Relaxed surfaces of Na3Li3Lu4O9 (Cm)

Miller indices refer to the conventional cell with roughly a = 23.1 Å, b = 3.3 Å, c = 6.5 Å, beta = 97.3°. A slab's termination, or an adsorbate's site, needn't be the most stable one. Unless it was free, the lattice is the bulk crystal's, which may come from another functional.

A (100) slab (3 Li, 4 Lu, 3 Na and 9 O atoms), relaxed in r2SCAN with the first 4 atoms held:
19
Lattice="3.2862 0 0 0 6.5682 0 0 0 24.6992" pbc="T T F"
O 1.643 4.622 12.078
Lu 0 6.117 12.103
O 1.643 1.058 12.22
Na 0 2.837 12.235
Li 0 3.405 7.74
O 1.643 4.516 7.728
Li 0 5.636 7.94
O 0 2.82 9.76
Lu 1.643 4.322 9.849
O 0 5.898 9.909
Li 1.643 1.398 10.156
O 0 6.254 14.358
Lu 1.643 1.128 14.528
Na 1.643 4.475 14.493
O 0 2.663 14.651
O 1.643 1.31 16.727
Lu 0 2.861 16.778
O 1.643 4.242 16.939
Na 0 6.035 16.951

A (100) slab (3 Li, 4 Lu, 3 Na and 9 O atoms), relaxed in r2SCAN with the first 3 atoms held:
19
Lattice="3.2862 0 0 0 6.5682 0 0 0 24.3492" pbc="T T F"
Li 1.643 1.361 12.114
O 0 2.529 12.235
Li 1.643 3.841 12.385
Na 1.643 4.492 7.627
O 0 6.277 7.719
Lu 1.643 1.101 7.905
O 0 2.648 7.906
O 1.643 1.275 10.035
Lu 0 2.915 10.119
Na 0 6.025 10.108
O 1.643 4.314 10.397
O 1.643 0.839 14.228
Lu 0 2.31 14.353
O 1.643 3.913 14.378
Li 0 6.036 14.629
Lu 1.643 4.216 16.456
O 0 2.691 16.564
O 0 5.641 16.553
Na 1.643 0.837 16.793

A (20-1) slab (12 Li, 16 Lu, 12 Na and 36 O atoms), relaxed in r2SCAN with the first 24 atoms held:
76
Lattice="6.5724 0 0 1.6431 12.1389 0 0 0 27.3983" pbc="T T F"
Lu 3.286 1.858 11.974
Lu 6.572 1.858 11.974
Li 3.286 11.535 12.019
Li 6.572 11.535 12.019
O 1.643 6.841 12.058
O 4.929 6.841 12.058
O 3.286 4.01 12.626
O 6.572 4.01 12.626
O 1.643 1.119 13.214
O 4.929 1.119 13.214
Li 1.643 8.611 13.153
Li 4.929 8.611 13.153
Na 3.286 6.154 13.699
Na 6.572 6.154 13.699
Na 1.643 3.464 14.352
Na 4.929 3.464 14.352
O 3.286 8.442 14.615
O 6.572 8.442 14.615
Na 3.286 0.714 14.923
Na 6.572 0.714 14.923
O 1.643 5.623 15.411
O 4.929 5.623 15.411
Li 3.286 10.238 15.905
Li 6.572 10.238 15.905
Na 3.286 8.997 7.677
Na 1.638 6.066 8.442
Na 4.934 6.068 8.441
O 3.286 10.952 8.697
O 6.572 11.121 8.769
Na 3.287 3.109 9.046
Na 6.571 3.109 9.047
O 1.695 8.097 9.304
O 4.877 8.098 9.304
Li 1.643 0.46 9.813
Li 4.929 0.524 9.841
Lu 1.608 10.333 9.829
Lu 4.964 10.333 9.829
O 3.287 5.323 9.886
O 6.571 5.343 9.881
O 1.642 2.615 10.482
O 4.931 2.609 10.485
Lu 6.573 7.606 10.686
Lu 3.286 7.632 10.767
O 0.018 0.042 10.905
O 3.268 0.044 10.904
Lu 1.646 4.707 11.328
Lu 4.927 4.708 11.329
O 3.286 9.62 11.422
O 6.572 9.596 11.366
Lu 1.644 7.807 15.945
Lu 4.929 7.805 15.944
O 3.286 2.898 15.999
O 6.572 2.873 15.97
O 1.631 0.055 16.584
O 4.942 0.055 16.583
Lu 6.572 4.905 16.687
Lu 3.286 4.907 16.789
O 1.645 9.659 16.901
O 4.928 9.661 16.883
Lu 1.661 2.09 17.4
Lu 4.911 2.09 17.399
O 3.285 7.084 17.509
O 6.573 7.097 17.497
O 1.588 4.453 18.114
O 4.984 4.454 18.114
Li 3.273 9.069 18.101
Li 6.585 9.071 18.094
Lu 1.643 11.484 18.186
Lu 4.929 11.462 18.181
Li 1.624 6.397 18.473
Li 4.949 6.4 18.473
O 3.286 1.459 18.569
O 6.572 1.548 18.629
O 3.28 10.609 19.123
O 6.578 10.607 19.121
Na 6.572 3.524 19.685
